Relaxed structures: amorphous As41Sb18Te27.5Se13.5

A learned potential made each cell by melting and quenching, and set its density. DFT then relaxed only the atoms.

A cell of the glass (As33Sb15Se11Te22), relaxed in r2SCAN-D3:
81
Lattice="13.5802 0 0 0 13.5802 0 0 0 13.5802" pbc="T T T"
As 0.561 9.444 0.196
Te 4.235 4.825 0.375
Te 11.357 12.341 0.428
Sb 13.017 5.181 0.595
As 4.905 9.177 0.666
As 6.75 7.528 0.87
Sb 10.373 8.401 0.947
Te 6.99 12.333 1.578
Sb 0.294 12.585 1.703
As 4.676 13.523 1.74
Se 12.793 8.316 1.909
As 2.021 2.352 2.038
As 1.635 4.789 2.082
As 5.41 6.042 2.387
As 13.352 1.504 2.533
Se 11.481 4.479 2.562
As 3.844 7.965 2.597
As 7.681 9.01 2.638
Se 9.648 1.407 3.306
Te 9.445 7.102 3.307
Te 3.202 11.865 3.253
Te 10.406 11.282 3.372
As 5.672 8.779 4.068
Sb 7.895 13.213 4.133
Se 6.079 1.708 4.327
Sb 0.033 4.474 4.308
Sb 8.127 3.229 4.368
As 0.634 1.666 4.83
Te 1.437 9.189 4.792
Te 5.12 11.15 5.183
Se 2.465 5.298 5.403
As 10.962 9.691 5.362
As 12.353 0.361 5.827
Sb 6.078 6.743 5.811
As 11.434 2.684 5.988
Te 12.215 6.276 6.003
Te 13.278 10.549 6.391
Te 3.241 0.565 6.559
Sb 1.286 7.109 6.732
Se 8.232 7.736 6.714
As 9.103 2.299 6.779
Te 9.946 11.498 7.016
Sb 7.223 10.402 7.318
Te 4.225 7.965 7.536
As 2.978 2.988 7.703
As 12.963 3.008 7.967
Se 5.3 3.676 8.012
Te 9.198 4.547 8.092
As 12.941 0.501 8.229
Te 6.677 13.143 8.303
As 1.694 13.15 8.462
Te 10.863 8.089 9.07
As 8.943 0.459 9.237
Se 1.782 9.035 9.473
As 10.264 10.585 9.543
Sb 4.915 5.776 9.597
Te 11.248 3.756 9.843
Sb 6.118 9.221 9.756
As 4.422 11.326 9.922
Sb 2.243 1.72 9.985
Se 2.502 5.071 10.13
As 12.512 11.373 10.264
Sb 7.647 2.598 10.44
Sb 0.622 7.047 10.65
Sb 8.713 7.1 10.973
Te 4.886 1.484 11.199
As 2.696 10.216 11.372
As 9.13 13.142 11.575
As 11.635 13.302 11.595
As 5.391 12.584 11.799
Te 12.313 9.228 11.855
Te 7.98 9.625 12.002
Te 6.48 4.917 12.224
As 3.845 8.194 12.239
Se 8.717 1.719 12.616
Te 12.99 2.738 12.683
Se 10.159 6.273 12.929
As 1.529 13.308 12.959
As 1.729 7.344 13.088
As 1.922 2.161 13.185
As 3.654 12.162 13.506

A cell of the glass (As32Sb14Se11Te22), relaxed in r2SCAN-D3:
79
Lattice="13.4746 0 0 0 13.4746 0 0 0 13.4746" pbc="T T T"
Sb 8.87 10.466 0.059
As 8.46 6.256 0.17
As 4.833 9.138 0.396
Te 2.282 11.618 0.513
Sb 3.533 0.686 0.566
As 6.102 13.095 0.556
Se 11.538 5.481 1.111
Se 11.367 12.495 1.123
Te 7.37 4.165 1.445
Se 12.458 9.154 1.381
Se 0.319 1.462 1.694
As 5.482 11.057 1.938
Sb 11.035 1.454 1.979
As 10.176 9.132 2.014
Te 3.441 3.891 2.227
As 9.845 6.661 2.159
Te 7.512 0.867 2.282
As 0.81 3.763 2.285
Sb 12.84 11.299 2.898
Sb 3.117 11.238 3.245
Te 5.224 7.112 3.336
Te 1.406 7.793 3.393
Te 3.662 0.509 3.65
Te 7.45 10.924 3.641
As 7.26 5.476 3.773
Se 10.941 10.846 4.598
Sb 0.806 0.685 4.705
As 0.861 3.384 4.748
Te 12.578 6.911 4.705
Te 11.156 1.003 4.892
As 11.884 3.631 4.922
Sb 3.121 6.235 4.999
As 6.551 3.519 5.158
As 6.854 8.988 5.37
As 4.581 9.872 5.934
As 8.747 3.572 6.325
Te 9.186 6.211 6.407
Se 0.932 10.551 6.371
Te 5.384 0.124 7.04
Sb 11.977 11.307 6.97
Te 4.953 4.358 7.066
As 3.579 7.917 7.1
As 12.057 3.474 7.405
Sb 13.318 7.581 7.435
Te 7.898 10.306 7.5
Te 1.359 1.109 7.594
As 5.759 6.827 7.628
Se 11.103 9.037 7.846
Sb 1.001 4.435 7.887
As 7.817 0.49 7.987
As 5.407 11.097 7.962
As 11.178 5.797 8.067
Sb 2.128 11.879 8.336
As 7.784 2.925 8.547
As 10.838 0.507 9.438
As 10.032 2.853 9.61
Te 4.002 2.582 10.088
Se 9.753 6.044 10.08
As 5.805 6.498 10.109
Te 0.018 11.427 10.209
As 3.136 9.075 10.267
Te 7.143 13.274 10.427
Te 13.409 4.087 10.488
As 3.376 6.62 10.467
Se 13.344 7.201 10.682
Sb 13.073 1.249 10.815
As 6.784 8.7 10.762
Te 3.39 0.082 11.056
Te 10.206 10.066 11.139
As 9.555 0.035 11.503
As 4.896 10.156 11.585
Sb 0.947 9.318 11.792
As 9.29 2.458 11.933
Sb 11.013 7.373 11.942
Te 5.581 3.255 12.276
Se 11.581 2.49 12.74
Se 3.347 6.489 12.873
As 3.225 4.079 13.055
As 7.133 8.375 13.213

A cell of the glass (As32Sb14Se10Te21), relaxed in r2SCAN-D3:
77
Lattice="13.3466 0 0 0 13.3466 0 0 0 13.3466" pbc="T T T"
Se 12.104 2.572 0.227
Sb 10.276 8.576 0.167
As 8.344 6.77 0.51
Te 2.283 7.742 0.472
Sb 1.85 3.447 0.568
Te 0.17 5.959 0.581
Te 8.835 10.941 0.841
As 4.827 11.1 0.876
Te 5.774 8.651 1.014
As 9.692 4.85 1.26
Se 3.613 4.395 2.22
Sb 7.545 3.567 2.344
Te 12.095 12.731 2.658
Te 10.608 7.936 2.996
Sb 13.188 10.162 3.006
As 12.63 5.557 3.127
Se 6.387 5.643 3.319
Sb 3.228 8.161 3.31
Se 2.443 10.662 3.29
As 4.742 0.771 3.53
Se 13.345 3.261 3.5
Te 7.841 13.086 3.496
As 9.605 10.165 4.044
Se 2.356 0.935 4.201
Sb 5.485 11.663 4.346
Sb 2.351 3.843 4.432
Te 9.253 3.134 4.554
Te 0.995 6.836 4.661
Te 7.376 9.051 4.855
Sb 8.326 6.312 5.068
As 12.55 13.035 5.288
As 5.475 2.21 5.381
As 7.759 1.259 5.689
As 13.102 10.593 5.662
Te 3.86 8.701 6.239
As 2.921 12.951 6.227
As 10.739 10.138 6.331
As 10.292 12.657 6.316
As 4.571 6.201 6.52
Te 10.903 6.789 6.881
Te 6.109 12.105 7.149
As 4.663 0.932 7.36
As 6.911 6.257 7.441
As 10.399 2.501 7.79
Se 2.922 3.708 7.761
Te 6.798 3.678 8.004
Te 1.017 13.169 7.997
Te 12.666 3.832 8.058
As 1.305 7.142 8.208
As 10.994 0.173 8.549
Te 7.795 9.168 8.535
As 3.43 5.877 8.727
Te 2.237 9.356 9.26
Sb 1.327 2.347 9.407
Sb 10.147 7.642 9.391
As 8.967 3.564 9.505
Te 11.385 10.178 9.702
As 9.052 12.89 9.955
Te 13.208 6.556 10.404
As 7.793 1.622 10.517
As 6.112 11.588 10.949
Sb 4.769 3.063 11.06
As 7.53 9.58 11.095
Sb 2.951 13.126 11.21
Sb 0.233 9.232 11.323
Sb 12.469 1.191 11.365
As 7.471 6.203 11.59
Se 2.717 4.571 11.712
As 5.729 7.994 11.703
As 3.954 10.71 11.904
As 10.344 13.079 12.083
Se 0.656 12.653 12.332
As 10.201 3.607 12.527
Se 6.475 4.256 12.642
As 8.792 1.587 12.78
Te 4.302 1.242 13.241
As 6.758 12.315 13.256

A cell of the glass (As32Sb14Se11Te22), relaxed in r2SCAN-D3:
79
Lattice="13.4746 0 0 0 13.4746 0 0 0 13.4746" pbc="T T T"
As 10.854 0.817 0.339
Te 2.67 2.062 0.252
As 6.712 4.962 0.265
Sb 0.146 9.723 0.295
As 7.186 8.838 0.477
Sb 1.366 5.037 0.822
Sb 7.178 2.443 1.137
As 7.976 12.319 1.302
As 9.753 6.291 1.396
Sb 3.907 8.934 1.395
Sb 13.013 13.31 1.683
Se 13.136 6.897 1.849
As 4.517 1.948 1.988
As 7.429 6.299 2.291
Se 1.783 10.144 2.326
As 9.597 1.464 2.371
Te 11.888 10.874 2.579
Te 10.985 3.554 2.704
As 1.144 3.257 2.833
Se 3.442 6.689 2.776
As 4.943 13.114 2.843
As 8.541 10.386 2.952
As 3.431 3.363 3.798
As 2.67 13.152 3.801
Sb 1.166 7.407 3.868
As 7.531 4.512 4.016
Te 6.201 9.893 4.151
Te 6.447 0.878 4.618
Te 10.014 7.853 4.74
Te 9.586 12.017 4.77
Te 0.515 4.802 4.928
As 5.888 5.86 5.216
Sb 9.894 5.025 5.298
As 2.851 11.181 5.286
As 3.238 1.438 5.392
As 0.437 11.343 5.842
As 7.253 12.251 6.037
Sb 7.359 8.095 6.154
As 0.921 1.667 6.321
Se 9.615 2.075 6.372
Se 5.858 4.586 7.191
Te 4.048 12.372 7.325
Se 4.829 8.209 7.498
Te 0.749 9.25 7.482
As 11.6 2.282 7.708
Sb 10.666 9.765 7.739
As 0.77 13.011 7.678
Sb 8.496 0.269 7.956
Te 8.943 5.687 8.04
Sb 11.425 6.967 8.008
Te 1.941 5.245 8.116
Se 8.088 9.707 8.1
As 11.746 13.304 8.071
Sb 2.628 2.512 8.241
Se 6.214 1.351 8.554
As 5.622 6.466 8.858
Sb 3.812 10.855 9.765
Te 0.989 10.566 9.876
As 6.732 3.131 10.145
As 3.591 5.764 10.124
Te 10.651 2.603 10.241
Te 1.343 1.225 10.466
Te 11.017 10.263 10.55
As 11.625 0.054 10.588
Sb 13.062 4.157 10.779
Te 11.836 6.77 10.838
Se 4.459 3.623 10.892
As 9.436 12.367 11.014
Te 3.693 13.316 11.136
As 8.865 6.98 11.439
Te 6.191 7.498 11.93
Te 7.104 1.307 12.044
Te 2.625 8.688 12.419
As 9.049 4.898 12.89
Te 6.462 11.172 12.99
Se 0.48 12.258 13.003
Se 12.704 3.794 13.312
As 9.579 8.386 13.379
As 10.086 11.979 13.463

A cell of the glass (As33Sb15Se11Te22), relaxed in r2SCAN-D3:
81
Lattice="13.5802 0 0 0 13.5802 0 0 0 13.5802" pbc="T T T"
Sb 0.829 10.282 0.138
Te 13.326 6.091 0.271
As 12.116 2.581 0.441
Sb 4.677 2.972 0.847
Te 9.906 1.401 1.282
Te 3.31 13.074 1.346
As 10.547 10.503 1.73
Te 7.294 12.256 1.679
As 2.847 5.868 1.984
As 12.72 9.524 2.046
Te 7.66 8.207 2.115
As 4.713 9.42 2.106
As 6.601 4.295 2.192
As 9.869 4.86 2.234
Se 2.571 8.296 2.288
As 10.137 7.355 2.492
Te 1.141 3.35 2.571
Se 13.246 13.234 2.629
As 3.818 11.441 3.313
As 11.188 0.527 3.472
As 4.797 5.436 3.495
As 10 11.909 3.708
Se 7.085 2.81 3.943
As 5.889 12.643 3.886
Sb 1.551 0.942 3.955
Te 11.6 4.306 4.138
As 7.249 6.943 4.367
Sb 0.053 10.175 4.452
Se 13.095 7.597 4.628
Te 4.203 3.28 4.906
As 1.745 4.385 4.946
As 9.557 7.723 4.881
Te 5.418 8.555 5.428
Te 6.89 10.88 5.604
As 11.386 11.024 5.601
As 10.311 5.652 6.014
Te 8.669 0.519 6.166
Te 0.542 2.4 6.176
Se 12.687 13.007 6.281
As 12.034 7.305 6.763
Sb 2.177 7.372 6.909
Sb 6.321 5.13 7.117
Te 3.89 0.288 7.174
Sb 10.605 1.996 7.619
Se 0.176 5.988 7.877
As 8.887 12.139 7.978
Sb 6.35 2.389 8.243
Te 13.072 9.876 8.595
Sb 4.941 11.74 8.576
Te 2.711 3.894 8.69
Sb 4.216 6.295 8.729
Se 7.92 8.846 8.693
As 2.064 9.416 8.706
Sb 13.328 12.677 8.808
Sb 8.452 6.177 8.893
As 10.725 13.405 9.244
Te 8.837 3.109 9.561
As 7.199 12.965 9.568
As 3.072 1.094 9.922
Se 12.408 3.636 10.319
As 4.871 2.772 10.499
As 6.389 9.312 10.46
Se 3.57 12.427 10.759
Te 2.321 8.115 10.995
As 9.883 10.522 10.968
Sb 1.261 4.433 11.194
Te 7.09 5.61 11.339
As 10.023 0.782 11.434
As 7.546 11.289 11.415
As 12.416 1.638 11.672
Sb 13.227 8.277 11.97
Te 9.777 8.226 12.172
Te 1.951 1.957 12.397
As 7.135 7.976 12.42
Se 13.294 12.259 12.399
Te 6.404 1.782 12.556
Sb 10.757 12.181 12.915
Te 4.161 5.607 13.292
Se 4.585 9.995 13.348
As 5.4 12.329 13.386
As 11.047 4.776 13.573

A cell of the glass (As34Sb14Se11Te22), relaxed in r2SCAN-D3:
81
Lattice="13.5694 0 0 0 13.5694 0 0 0 13.5694" pbc="T T T"
As 5.889 8.258 0.022
As 11.376 10.554 0.098
As 8.897 10.712 0.059
As 13.088 5.769 0.279
As 2.435 3.455 0.569
Sb 0.23 13.545 0.648
Te 12.477 2.495 0.675
Te 9.024 5.136 0.816
As 5.355 1.439 1.309
As 0.282 7.896 1.363
As 3.173 5.642 1.486
As 11.514 12.542 1.565
Se 11.558 8.71 1.684
Te 4.753 11.751 2.065
Te 5.655 5.499 2.384
Sb 5.958 9.304 2.597
Te 8.627 10.537 2.753
Te 1.406 10.883 2.803
As 3.759 1.985 2.869
As 1.519 13.529 3.032
As 7.909 13.084 3.332
Se 7.964 2.776 3.524
As 12.004 5.207 3.498
Te 0.486 3.517 3.562
As 13.51 7.216 3.728
Sb 12.29 11.19 3.745
Sb 10.519 2.009 4.031
As 1.898 5.743 4.231
Te 9.06 6.518 4.653
Te 13.173 0.12 4.85
Te 3.443 8.616 4.933
As 6.087 12.535 4.944
As 5.137 5.133 4.957
Se 9.634 13.31 5.009
Sb 5.245 1.571 5.051
Sb 7.655 4.307 5.631
As 11.346 5.665 5.84
Sb 3.439 11.629 5.981
As 5.422 7.339 6.116
Te 10.166 9.646 6.422
Se 3.071 1.034 6.479
Te 10.886 3.18 6.601
Te 1.332 5.336 6.772
Sb 1.038 8.194 7.033
As 7.06 12.532 7.247
Te 0.978 11.417 7.466
Se 6.656 1.317 7.965
Te 11.223 13.53 7.973
Sb 7.924 9.136 8.071
As 5.036 11.452 8.113
As 4.295 6.337 8.175
Se 8.148 6.556 8.516
As 0.016 0.982 8.617
Se 12.45 7.778 8.698
Sb 11.591 10.603 8.717
Sb 4.285 0.78 8.852
Te 3.104 8.523 8.998
Se 4.123 3.535 9.254
Te 12.555 3.067 9.859
As 6.159 6.567 9.881
Sb 8.742 0.569 10.039
As 6.25 4.066 10.182
Sb 2.052 11.482 10.164
Te 9.267 10.247 10.351
Se 0.714 0.12 10.764
Sb 0.343 7.675 10.816
As 9.214 3.157 11.073
Se 0.13 10.215 11.44
As 10.67 13.178 11.707
As 11.248 2.015 11.912
Te 6.71 13.388 11.901
As 5.767 10.045 11.956
Se 11.812 6.765 12.074
As 1.383 4.877 12.375
Te 3.368 6.619 12.622
As 5.896 4.182 12.656
As 4.261 2.349 12.845
Te 3.633 10.83 13.043
Te 8.385 7.481 13.076
As 8.026 2.969 13.232
As 8.871 13.263 13.457
